Relaxed structures: In0.3125Al0.6875As0.6875P0.3125/InP on In0.75Al0.25As0.1875P0.8125(001)

Each layer is strained to the substrate's lattice, and an alloy is one quasirandom cell.

Bulk In0.3125Al0.6875As0.6875P0.3125, strained in its (001) plane (11 Al, 11 As, 5 In and 5 P atoms), relaxed in r2SCAN+rVV10:
32
Lattice="8.2265 0 0 0 8.2265 0 0 0 11.2642" pbc="T T T"
In 4.14 0.015 0.709
Al 4.13 4.105 0.706
Al 8.213 4.151 0.672
In 8.201 8.193 0.686
As 2.053 4.018 2.049
As 6.173 4.144 2.137
As 2.052 0.089 2.228
As 6.173 8.208 2.313
Al 2.054 2.094 3.584
Al 6.173 2.088 3.577
In 2.097 6.125 3.634
Al 6.125 6.147 3.622
As 0.006 2.06 4.968
As 4.108 2.061 4.973
P 4.231 6.165 5.057
As 8.109 6.166 5.051
Al 4.174 4.144 6.324
Al 8.169 4.097 6.348
Al 8.212 0.011 6.388
Al 4.131 8.191 6.365
P 6.168 4.016 7.636
As 2.058 4.226 7.606
P 6.169 0.09 7.677
P 2.056 8.113 7.655
Al 6.168 2.078 9.013
In 2.062 2.044 9.052
In 6.208 6.142 9.07
Al 2.012 6.18 9.094
As 8.11 2.15 10.5
As 4.234 2.154 10.496
P 0.093 6.079 10.519
As 4.018 6.081 10.518

Bulk InP, strained in its (001) plane (InP), relaxed in r2SCAN+rVV10:
{"group": "I-4m2", "cell": {"a": 4.113, "c": 5.962}, "sites": [["In", "2a", 0, 0, 0], ["P", "2d", 0, 0.5, 0.75]]}

A superlattice of the two layers (16 Al, 18 As, 32 In and 30 P atoms), relaxed in r2SCAN:
96
Lattice="8.2265 0 0 0 8.2265 0 0 0 34.7872" pbc="T T T"
In 4.129 0.016 0.703
Al 4.129 4.095 0.714
Al 8.201 4.105 0.73
In 8.201 8.223 0.722
As 2.061 4.022 2.07
As 2.061 0.078 2.248
As 6.155 4.112 2.164
As 6.155 8.221 2.322
Al 2.061 2.091 3.591
Al 6.159 2.078 3.607
Al 6.118 6.143 3.615
In 2.096 6.12 3.65
As 0.008 2.056 4.969
As 4.1 2.058 4.992
As 8.101 6.165 5.047
P 4.234 6.164 5.061
Al 4.173 4.145 6.326
Al 8.167 4.096 6.341
Al 8.211 0.008 6.381
Al 4.129 8.185 6.365
P 6.169 4.015 7.626
As 2.055 4.226 7.598
P 2.053 8.111 7.645
P 6.17 0.088 7.665
In 2.061 2.041 9.039
Al 6.169 2.076 8.992
In 6.207 6.143 9.055
Al 2.01 6.182 9.077
As 8.106 2.146 10.478
As 4.238 2.152 10.472
P 0.092 6.084 10.497
As 4.017 6.087 10.497
Al 4.132 4.107 11.934
Al 8.213 4.154 11.899
In 8.197 8.194 11.931
In 4.149 0.019 11.956
As 2.054 4.016 13.263
As 6.176 4.155 13.355
As 2.053 0.099 13.463
As 6.177 8.202 13.572
Al 2.05 2.109 14.808
Al 6.181 2.11 14.79
In 2.104 6.12 14.839
Al 6.126 6.128 14.873
As 4.12 2.091 16.145
As 8.225 2.093 16.165
P 4.213 6.147 16.261
As 8.136 6.147 16.257
In 4.136 8.222 17.733
In 8.216 0.028 17.778
In 4.137 4.126 17.787
In 8.216 4.096 17.833
P 2.074 0.003 19.231
P 6.163 0.017 19.269
P 2.075 4.118 19.269
P 6.163 4.103 19.308
In 2.071 2.052 20.744
In 2.063 6.182 20.745
In 6.162 2.051 20.781
In 6.17 6.182 20.756
P 0.013 2.055 22.236
P 0.007 6.175 22.235
P 4.113 6.175 22.242
P 4.106 2.055 22.257
In 0.005 0.002 23.724
In 0.005 4.115 23.724
In 4.111 4.118 23.733
In 4.111 8.225 23.733
P 2.056 0 25.213
P 6.173 0.001 25.208
P 2.056 4.114 25.221
P 6.173 4.114 25.216
In 2.056 2.051 26.702
In 6.17 2.051 26.701
In 2.056 6.176 26.7
In 6.171 6.176 26.699
P 0 2.04 28.19
P 4.112 2.04 28.189
P 0.001 6.185 28.185
P 4.112 6.185 28.186
In 0.002 4.116 29.642
In 4.108 4.113 29.644
In 0.001 8.223 29.703
In 4.109 8.224 29.704
P 2.053 4.112 31.124
P 6.17 4.118 31.109
P 2.053 8.224 31.214
P 6.17 8.217 31.199
In 6.174 2.095 32.623
In 6.163 6.126 32.65
In 2.046 2.096 32.657
In 2.057 6.126 32.658
P 4.128 2.166 34.118
P 8.204 2.159 34.144
P 4.113 6.06 34.157
P 8.219 6.055 34.156
